Relaxed point defects in Zn2Ni11O13 (Immm)

Each is one defect in a periodic cell, named by the atoms that it adds and removes. Nearby atoms may have rearranged, and its site needn't be the most stable one. Unless it was free, the lattice is the bulk crystal's, which may come from another functional.

One O vacancy (Ni88O103Zn16), relaxed in r2SCAN+U:
207
Lattice="8.9008 -4.1956 0 14.8318 4.1895 0 13.3469 10.4799 19.3022" pbc="T T T"
O 5.934 -2.098 -0.001
O 8.9 -2.099 -0.001
O 11.867 -2.1 -0.001
O 14.834 -2.101 -0.002
Ni 0 0 0
Ni 2.967 -0.001 0
Ni 5.933 -0.002 -0.001
Ni 8.9 -0.002 -0.001
Ni 11.866 -0.003 -0.001
Ni 14.833 -0.004 -0.001
Ni 17.8 -0.005 -0.001
Ni 20.766 -0.006 -0.001
O 11.865 2.094 -0.002
O 14.832 2.093 -0.001
O 17.799 2.092 -0.001
Ni 7.417 -2.099 1.478
Ni 10.384 -2.1 1.478
Ni 13.35 -2.1 1.478
O 4.449 -0.001 1.475
O 7.417 -0.002 1.474
O 10.383 -0.003 1.474
O 13.35 -0.004 1.474
O 16.316 -0.004 1.474
O 19.283 -0.005 1.474
Ni 7.416 2.095 1.477
Ni 10.383 2.094 1.477
Ni 13.349 2.093 1.478
Ni 16.316 2.093 1.479
Ni 19.282 2.092 1.478
O 13.349 4.19 1.475
O 16.315 4.189 1.477
O 11.867 -2.1 2.961
Ni 5.933 -0.002 2.952
Ni 8.9 -0.002 2.951
Ni 11.866 -0.003 2.951
Ni 14.833 -0.004 2.951
Ni 17.8 -0.005 2.951
O 5.932 2.095 2.96
O 8.899 2.094 2.959
O 11.866 2.093 2.96
O 14.833 2.093 2.961
O 17.799 2.093 2.961
O 20.766 2.091 2.96
O 23.733 2.09 2.961
Ni 11.866 4.19 2.952
Ni 14.832 4.189 2.955
Ni 17.798 4.189 2.955
O 10.384 -0.002 4.421
O 13.35 -0.004 4.422
O 16.316 -0.005 4.421
Ni 4.449 2.095 4.44
Ni 7.415 2.094 4.438
Ni 10.383 2.094 4.438
Ni 13.35 2.094 4.44
Ni 16.316 2.093 4.44
Ni 19.282 2.092 4.439
Ni 22.249 2.09 4.439
Ni 25.216 2.09 4.44
O 10.382 4.191 4.421
O 13.349 4.19 4.422
O 16.315 4.189 4.433
O 19.282 4.188 4.422
O 22.248 4.187 4.421
Zn 11.868 -0.002 5.939
Zn 14.831 -0.005 5.939
O 8.899 2.094 5.935
O 11.868 2.095 5.937
O 14.834 2.093 5.938
O 17.798 2.093 5.937
O 20.766 2.091 5.936
O 23.734 2.089 5.937
Zn 8.9 4.191 5.936
Zn 11.869 4.19 5.939
Zn 20.761 4.188 5.939
Zn 23.731 4.187 5.936
O 17.797 6.285 5.938
O 20.762 6.283 5.937
Zn 14.831 4.189 5.952
Zn 17.799 4.19 5.951
Ni 10.384 2.094 7.431
Ni 13.357 2.099 7.439
Ni 16.315 2.095 7.434
Ni 19.28 2.097 7.431
Ni 13.35 6.281 7.431
Ni 16.315 6.283 7.434
Ni 19.274 6.279 7.439
Ni 22.247 6.285 7.431
O 7.416 4.194 7.453
O 10.383 4.193 7.454
O 13.362 4.189 7.462
O 16.315 4.189 7.486
O 19.268 4.189 7.462
O 22.247 4.185 7.454
O 25.214 4.184 7.453
O 28.181 4.186 7.461
O 14.846 2.11 8.919
O 17.8 2.095 8.911
Ni 8.897 4.192 8.924
Ni 11.872 4.188 8.916
Ni 20.758 4.19 8.916
Ni 23.733 4.186 8.924
Ni 26.693 4.177 8.926
O 11.865 6.287 8.903
O 14.83 6.283 8.912
O 17.784 6.268 8.919
O 20.762 6.287 8.906
O 23.731 6.284 8.905
O 26.7 6.281 8.906
Ni 20.769 8.39 8.926
Ni 14.877 4.207 8.993
Ni 17.753 4.171 8.992
Ni 16.341 2.174 10.383
O 10.388 4.187 10.399
O 13.355 4.195 10.398
O 19.274 4.184 10.398
O 22.241 4.191 10.399
O 25.213 4.175 10.399
Ni 16.289 6.204 10.383
Ni 10.39 6.279 10.383
Ni 13.338 6.295 10.383
Ni 19.277 6.285 10.384
Ni 22.245 6.289 10.384
Ni 25.216 6.278 10.384
Ni 28.184 6.282 10.384
O 19.28 8.382 10.399
O 22.249 8.393 10.399
Ni 14.88 4.208 11.799
Ni 17.749 4.17 11.798
O 8.899 6.293 11.84
O 14.829 6.281 11.841
O 17.782 6.266 11.835
O 29.68 6.303 11.835
Ni 20.758 4.19 11.876
Ni 23.733 4.185 11.868
O 11.864 6.287 11.852
O 20.761 6.288 11.85
O 23.731 6.284 11.851
O 26.7 6.28 11.85
Ni 17.791 8.372 11.866
Ni 20.769 8.391 11.866
Ni 23.729 8.382 11.868
Ni 26.703 8.378 11.876
O 16.315 4.189 13.339
O 19.274 4.19 13.36
Zn 13.349 6.278 13.367
Zn 16.317 6.283 13.365
Zn 19.275 6.278 13.358
Zn 22.246 6.284 13.366
Zn 25.215 6.284 13.366
Zn 28.186 6.29 13.358
O 13.348 8.379 13.365
O 16.313 8.379 13.366
O 19.28 8.382 13.359
O 22.247 8.385 13.366
O 25.213 8.385 13.365
O 28.187 8.378 13.361
Zn 22.244 10.48 13.365
Zn 25.212 10.485 13.367
Ni 29.664 8.378 14.85
Ni 32.63 8.379 14.85
O 14.833 6.285 14.878
O 17.799 6.286 14.877
O 20.764 6.284 14.879
O 23.731 6.284 14.881
O 26.697 6.284 14.879
Ni 11.862 8.383 14.861
Ni 14.83 8.382 14.862
Ni 17.799 8.383 14.86
Ni 20.762 8.38 14.86
Ni 23.731 8.381 14.862
Ni 26.699 8.38 14.861
O 20.762 10.477 14.877
O 23.728 10.479 14.877
O 26.696 10.476 14.882
Ni 19.281 6.285 16.348
Ni 22.247 6.284 16.35
Ni 25.215 6.284 16.35
O 13.347 8.383 16.34
O 16.314 8.382 16.34
O 19.281 8.382 16.339
O 22.247 8.381 16.34
O 25.214 8.381 16.34
O 28.182 8.379 16.339
O 31.147 8.379 16.332
Ni 19.28 10.479 16.348
Ni 22.246 10.478 16.348
Ni 25.213 10.477 16.349
Ni 28.18 10.475 16.349
Ni 31.147 10.475 16.348
O 25.211 12.574 16.338
O 20.764 6.285 17.826
O 23.731 6.284 17.827
Ni 17.797 8.382 17.822
Ni 20.764 8.381 17.822
Ni 23.73 8.381 17.822
Ni 26.698 8.38 17.822
Ni 29.664 8.379 17.819
O 17.797 10.479 17.826
O 20.763 10.478 17.825
O 23.729 10.477 17.825
O 26.697 10.476 17.826
O 29.664 10.475 17.825
O 32.63 10.475 17.825
Ni 23.729 12.574 17.819
Ni 26.695 12.573 17.822
Ni 29.663 12.572 17.822
O 22.246 12.574 19.299
